Relaxed structures: Fm-3m Cu(110) on Pmc21 AlGaN2(100) [wurtzite (11-20)]

6 cells of Cu(110) on 2 of AlGaN2(100), with [1-10] along [001]; the film is strained by +1.5% and +0.8% in the plane and −0.7% along its normal. The learned potential PET-MAD placed the film on the substrate, for up to three pairs of terminations. DFT then relaxed up to 6 Å on each side of the interface, with the rest of the substrate held and the rest of the film rigid, and the same atoms of each slab alone.

The interface (Al24Cu60Ga24N48), relaxed in r2SCAN+rVV10:
156
Lattice="5.0877 0 0 0 10.8702 0 0 0 43.2" pbc="T T F"
N 3.234 1.844 6.569
N 0.689 3.591 6.569
N 3.234 7.279 6.569
N 0.689 9.027 6.569
Al 4.994 1.993 6.78
Al 2.449 3.441 6.784
Al 4.994 7.428 6.78
Al 2.449 8.876 6.784
N 0.597 0.937 8.137
Ga 2.554 0.9 8.085
Ga 0.01 4.534 8.086
N 3.14 4.497 8.139
Ga 2.554 6.335 8.085
N 0.597 6.372 8.137
N 3.14 9.932 8.139
Ga 0.01 9.969 8.086
Al 0.003 1.819 9.727
N 3.195 1.842 9.703
N 0.65 3.593 9.703
Al 2.546 3.615 9.728
Al 0.003 7.254 9.727
N 3.195 7.277 9.703
N 0.65 9.028 9.703
Al 2.546 9.05 9.728
N 0.588 0.94 11.28
Ga 2.547 0.913 11.277
Ga 0.003 4.521 11.277
N 3.132 4.494 11.281
Ga 2.547 6.348 11.277
N 0.588 6.375 11.28
N 3.132 9.929 11.281
Ga 0.003 9.956 11.277
Al 0 1.816 12.846
N 3.199 1.854 12.846
N 0.655 3.581 12.846
Al 2.544 3.619 12.846
Al 0 7.251 12.846
N 3.199 7.289 12.846
N 0.655 9.017 12.846
Al 2.544 9.054 12.846
N 0.58 0.944 14.416
Ga 2.542 0.915 14.416
N 3.124 4.491 14.416
Ga 5.086 4.52 14.416
N 0.58 6.379 14.416
Ga 2.542 6.35 14.416
N 3.124 9.926 14.416
Ga 5.086 9.955 14.416
Al 0 1.816 15.987
N 3.199 1.854 15.987
N 0.655 3.581 15.987
Al 2.544 3.619 15.987
Al 0 7.251 15.987
N 3.199 7.289 15.987
N 0.655 9.017 15.987
Al 2.544 9.054 15.987
N 0.58 0.944 17.558
Ga 2.542 0.915 17.558
N 3.124 4.491 17.558
Ga 5.086 4.52 17.558
N 0.58 6.379 17.558
Ga 2.542 6.35 17.558
N 3.124 9.926 17.558
Ga 5.086 9.955 17.558
Al 0 1.817 19.132
N 3.197 1.849 19.129
N 0.652 3.582 19.127
Al 2.542 3.618 19.125
N 3.196 7.289 19.127
Al 5.086 7.252 19.125
N 0.652 9.022 19.13
Al 2.544 9.054 19.133
N 0.585 0.947 20.702
Ga 2.54 0.906 20.693
N 3.127 4.502 20.678
Ga 5.082 4.518 20.699
N 0.584 6.369 20.678
Ga 2.539 6.353 20.699
N 3.129 9.924 20.703
Ga 5.085 9.965 20.696
N 3.22 1.886 22.245
Al 0.002 7.243 22.25
N 0.677 8.985 22.248
Al 0.009 1.819 22.301
N 0.668 3.577 22.272
Al 2.545 3.629 22.25
N 3.212 7.294 22.272
Al 2.554 9.052 22.303
Ga 2.512 0.95 23.734
N 3.179 4.502 23.742
N 0.636 6.372 23.743
Ga 5.059 9.911 23.748
N 0.634 0.855 23.761
Ga 0.001 4.58 23.814
Ga 2.546 6.295 23.817
N 3.179 10.011 23.767
Cu 3.393 3.599 25.493
Cu 0.846 7.297 25.486
Cu 0.827 0.178 25.68
Cu 3.461 7.38 25.744
Cu 3.371 10.724 25.682
Cu 0.92 3.519 25.752
Cu 2.224 1.802 26.83
Cu 4.728 5.418 26.775
Cu 2.185 5.482 26.773
Cu 4.769 9.094 26.824
Cu 4.645 1.842 26.869
Cu 2.101 9.056 26.866
Cu 3.427 3.667 28.026
Cu 0.884 7.232 28.024
Cu 0.904 0.048 28.093
Cu 0.909 3.636 28.118
Cu 3.454 7.265 28.114
Cu 3.448 10.849 28.093
Cu 2.181 1.834 29.338
Cu 4.714 1.839 29.339
Cu 4.716 5.448 29.312
Cu 2.172 5.453 29.312
Cu 2.17 9.06 29.337
Cu 4.725 9.065 29.335
Cu 3.449 3.645 30.548
Cu 0.905 7.255 30.548
Cu 0.903 0.009 30.562
Cu 3.447 0.019 30.562
Cu 0.9 3.649 30.576
Cu 3.444 7.251 30.575
Cu 2.175 1.826 31.817
Cu 4.718 1.826 31.817
Cu 2.175 5.45 31.817
Cu 4.718 5.45 31.817
Cu 2.175 9.073 31.817
Cu 4.718 9.073 31.817
Cu 0.904 0.015 33.044
Cu 3.448 0.015 33.044
Cu 0.904 3.638 33.044
Cu 3.448 3.638 33.044
Cu 0.904 7.261 33.044
Cu 3.448 7.261 33.044
Cu 2.18 1.827 34.265
Cu 4.724 1.827 34.265
Cu 2.18 5.45 34.265
Cu 4.724 5.45 34.265
Cu 2.18 9.073 34.265
Cu 4.724 9.073 34.265
Cu 0.907 0.013 35.561
Cu 3.451 0.013 35.561
Cu 0.907 3.636 35.561
Cu 3.451 3.636 35.561
Cu 0.907 7.259 35.561
Cu 3.451 7.259 35.561
Cu 2.178 1.824 36.672
Cu 4.722 1.824 36.672
Cu 2.178 5.447 36.672
Cu 4.722 5.447 36.672
Cu 2.178 9.071 36.672
Cu 4.722 9.071 36.672

The strained slab of Fm-3m Cu(110) alone (Cu60), relaxed in r2SCAN+rVV10:
60
Lattice="5.0877 0 0 0 10.8702 0 0 0 24" pbc="T T F"
Cu 0.905 0.016 6.489
Cu 3.449 0.017 6.489
Cu 0.905 3.638 6.489
Cu 3.45 3.637 6.489
Cu 0.906 7.265 6.489
Cu 3.449 7.264 6.489
Cu 2.177 1.827 7.592
Cu 4.722 1.827 7.591
Cu 2.178 5.451 7.589
Cu 4.721 5.451 7.589
Cu 2.178 9.075 7.591
Cu 4.721 9.075 7.591
Cu 0.906 0.016 8.898
Cu 3.45 0.017 8.898
Cu 0.905 3.641 8.897
Cu 3.449 3.641 8.897
Cu 0.905 7.263 8.897
Cu 3.449 7.263 8.896
Cu 2.177 1.829 10.126
Cu 4.721 1.829 10.126
Cu 2.176 5.452 10.126
Cu 4.72 5.452 10.126
Cu 2.177 9.074 10.126
Cu 4.721 9.074 10.126
Cu 0.903 0.017 11.368
Cu 3.447 0.017 11.368
Cu 0.903 3.64 11.368
Cu 3.447 3.64 11.369
Cu 0.903 7.263 11.369
Cu 3.447 7.263 11.368
Cu 2.174 1.828 12.618
Cu 4.718 1.828 12.618
Cu 2.174 5.452 12.618
Cu 4.718 5.452 12.618
Cu 2.174 9.075 12.618
Cu 4.718 9.075 12.618
Cu 0.903 0.017 13.845
Cu 3.447 0.017 13.845
Cu 0.903 3.64 13.845
Cu 3.447 3.64 13.845
Cu 0.903 7.263 13.845
Cu 3.447 7.263 13.845
Cu 2.179 1.829 15.066
Cu 4.723 1.829 15.066
Cu 2.179 5.452 15.066
Cu 4.723 5.452 15.066
Cu 2.179 9.075 15.066
Cu 4.723 9.075 15.066
Cu 0.906 0.015 16.362
Cu 3.45 0.015 16.362
Cu 0.906 3.638 16.362
Cu 3.45 3.638 16.362
Cu 0.906 7.261 16.362
Cu 3.45 7.261 16.362
Cu 2.177 1.826 17.473
Cu 4.721 1.826 17.473
Cu 2.177 5.449 17.473
Cu 4.721 5.449 17.473
Cu 2.177 9.073 17.473
Cu 4.721 9.073 17.473

The interface (Al24Cu60Ga24N48), relaxed in r2SCAN+rVV10:
156
Lattice="5.0877 0 0 0 10.8702 0 0 0 43.2" pbc="T T F"
N 0.616 0.947 6.582
N 3.158 4.485 6.582
N 0.616 6.382 6.582
N 3.158 9.92 6.582
Ga 2.424 0.736 6.762
Ga 4.968 4.695 6.762
Ga 2.424 6.171 6.762
Ga 4.968 10.13 6.762
Al 0.004 1.836 8.09
N 3.204 1.845 8.115
N 0.656 3.588 8.116
Al 2.545 3.597 8.089
Al 0.004 7.271 8.09
N 3.204 7.28 8.115
N 0.656 9.024 8.116
Al 2.545 9.032 8.089
Ga 2.541 0.906 9.715
N 0.579 0.953 9.692
N 3.122 4.481 9.691
Ga 5.083 4.528 9.716
Ga 2.541 6.341 9.715
N 0.579 6.388 9.692
N 3.122 9.916 9.691
Ga 5.083 9.963 9.716
Al 5.086 1.818 11.266
N 3.194 1.85 11.265
N 0.649 3.585 11.265
Al 2.541 3.617 11.266
N 3.194 7.285 11.265
Al 5.086 7.253 11.266
N 0.649 9.02 11.265
Al 2.541 9.052 11.266
N 0.58 0.944 12.834
Ga 2.542 0.915 12.834
N 3.124 4.491 12.834
Ga 5.086 4.52 12.834
N 0.58 6.379 12.834
Ga 2.542 6.35 12.834
N 3.124 9.926 12.834
Ga 5.086 9.955 12.834
Al 0 1.816 14.405
N 3.199 1.854 14.405
N 0.655 3.581 14.405
Al 2.544 3.619 14.405
Al 0 7.251 14.405
N 3.199 7.289 14.405
N 0.655 9.017 14.405
Al 2.544 9.054 14.405
N 0.58 0.944 15.976
Ga 2.542 0.915 15.976
N 3.124 4.491 15.976
Ga 5.086 4.52 15.976
N 0.58 6.379 15.976
Ga 2.542 6.35 15.976
N 3.124 9.926 15.976
Ga 5.086 9.955 15.976
Al 0 1.816 17.546
N 3.199 1.854 17.546
N 0.655 3.581 17.546
Al 2.544 3.619 17.546
Al 0 7.251 17.546
N 3.199 7.289 17.546
N 0.655 9.017 17.546
Al 2.544 9.054 17.546
N 0.588 0.943 19.113
Ga 2.547 0.918 19.123
Ga 0.003 4.517 19.123
N 3.132 4.492 19.113
Ga 2.545 6.348 19.113
N 0.588 6.371 19.111
N 3.132 9.934 19.111
Ga 0.001 9.958 19.113
Al 0.007 1.821 20.68
N 3.202 1.844 20.699
N 0.659 3.591 20.699
Al 2.551 3.615 20.679
Al 0.006 7.249 20.677
N 3.205 7.292 20.669
N 0.661 9.013 20.669
Al 2.55 9.056 20.677
N 0.612 0.902 22.227
N 3.155 4.534 22.227
Ga 2.55 6.361 22.249
Ga 0.006 9.945 22.249
Ga 2.555 0.901 22.302
Ga 0.011 4.535 22.302
N 0.605 6.38 22.255
N 3.149 9.926 22.255
Al 5.071 1.824 23.697
Al 2.527 3.611 23.696
N 3.266 1.928 23.758
N 0.722 3.507 23.757
Al 0 7.333 23.772
N 3.245 7.27 23.769
N 0.701 9.036 23.769
Al 2.544 8.973 23.772
Cu 3.447 6.321 25.508
Cu 0.903 9.987 25.508
Cu 3.433 2.566 25.698
Cu 0.89 2.873 25.698
Cu 0.958 6.239 25.757
Cu 3.501 10.07 25.756
Cu 4.824 0.923 26.821
Cu 2.28 4.515 26.822
Cu 4.777 8.125 26.785
Cu 2.233 8.184 26.785
Cu 2.156 0.888 26.864
Cu 4.7 4.551 26.864
Cu 3.486 6.371 28.039
Cu 0.943 9.938 28.039
Cu 3.507 2.686 28.1
Cu 0.963 2.753 28.1
Cu 0.969 6.341 28.127
Cu 3.513 9.968 28.126
Cu 2.233 0.897 29.342
Cu 4.787 0.9 29.34
Cu 2.243 4.538 29.34
Cu 4.777 4.542 29.342
Cu 2.234 8.157 29.323
Cu 4.778 8.152 29.323
Cu 0.968 2.715 30.569
Cu 3.512 2.724 30.569
Cu 3.513 6.348 30.557
Cu 0.964 6.353 30.584
Cu 0.969 9.961 30.557
Cu 3.508 9.956 30.584
Cu 2.24 0.908 31.825
Cu 4.784 0.908 31.825
Cu 2.24 4.531 31.825
Cu 4.784 4.531 31.825
Cu 2.24 8.155 31.825
Cu 4.784 8.155 31.825
Cu 0.969 2.719 33.052
Cu 3.513 2.719 33.052
Cu 0.969 6.343 33.052
Cu 3.513 6.343 33.052
Cu 0.969 9.966 33.052
Cu 3.513 9.966 33.052
Cu 2.245 0.908 34.273
Cu 4.789 0.908 34.273
Cu 2.245 4.531 34.273
Cu 4.789 4.531 34.273
Cu 2.245 8.155 34.273
Cu 4.789 8.155 34.273
Cu 0.972 2.717 35.568
Cu 3.516 2.717 35.568
Cu 0.972 6.341 35.568
Cu 3.516 6.341 35.568
Cu 0.972 9.964 35.568
Cu 3.516 9.964 35.568
Cu 2.243 0.905 36.68
Cu 4.787 0.905 36.68
Cu 2.243 4.529 36.68
Cu 4.787 4.529 36.68
Cu 2.243 8.152 36.68
Cu 4.787 8.152 36.68
